Relaxed crystal structures

V3Zn2Al7 (P4/mmm), relaxed in r2SCAN:
{"group": "P4/mmm", "cell": {"a": 3.741, "c": 12.173}, "sites": [["Zn", "2f", 0, 0.5, 0], ["V", "2g", 0, 0, 0.1614], ["Al", "2h", 0.5, 0.5, 0.1597], ["Al", "4i", 0, 0.5, 0.3301], ["V", "1d", 0.5, 0.5, 0.5], ["Al", "1b", 0, 0, 0.5]]}

V3Zn2Ga7 (P4/mmm), relaxed in r2SCAN:
{"group": "P4/mmm", "cell": {"a": 3.692, "c": 12.503}, "sites": [["Zn", "2f", 0, 0.5, 0], ["V", "2g", 0, 0, 0.165], ["Ga", "2h", 0.5, 0.5, 0.1519], ["Ga", "4i", 0, 0.5, 0.3293], ["V", "1d", 0.5, 0.5, 0.5], ["Ga", "1b", 0, 0, 0.5]]}

V3Zn2Ga2Al5 (P4/mmm), relaxed in r2SCAN:
{"group": "P4/mmm", "cell": {"a": 3.729, "c": 12.229}, "sites": [["Zn", "2f", 0, 0.5, 0], ["V", "2g", 0, 0, 0.162], ["Ga", "2h", 0.5, 0.5, 0.1601], ["Al", "4i", 0, 0.5, 0.3312], ["V", "1d", 0.5, 0.5, 0.5], ["Al", "1b", 0, 0, 0.5]]}

V3Zn2Ga2Al5 (I4/mmm), relaxed in r2SCAN:
{"group": "I4/mmm", "cell": {"a": 3.709, "c": 25.176}, "sites": [["V", "2a", 0, 0, 0], ["Al", "2b", 0, 0, 0.5], ["Al", "8g", 0, 0.5, 0.0824], ["V", "4e", 0, 0, 0.3368], ["Ga", "4e", 0, 0, 0.1716], ["Zn", "4d", 0, 0.5, 0.25]]}

V3Zn2Ga2Al5 (P4mm), relaxed in r2SCAN:
{"group": "P4mm", "cell": {"a": 3.726, "c": 12.249}, "sites": [["Zn", "2c", 0.5, 0, 0], ["V", "1a", 0, 0, 0.163], ["Ga", "1b", 0.5, 0.5, 0.1591], ["Al", "2c", 0.5, 0, 0.3313], ["V", "1b", 0.5, 0.5, 0.5016], ["Ga", "1a", 0, 0, 0.5017], ["Al", "2c", 0.5, 0, 0.6718], ["V", "1a", 0, 0, 0.8396], ["Al", "1b", 0.5, 0.5, 0.8408]]}
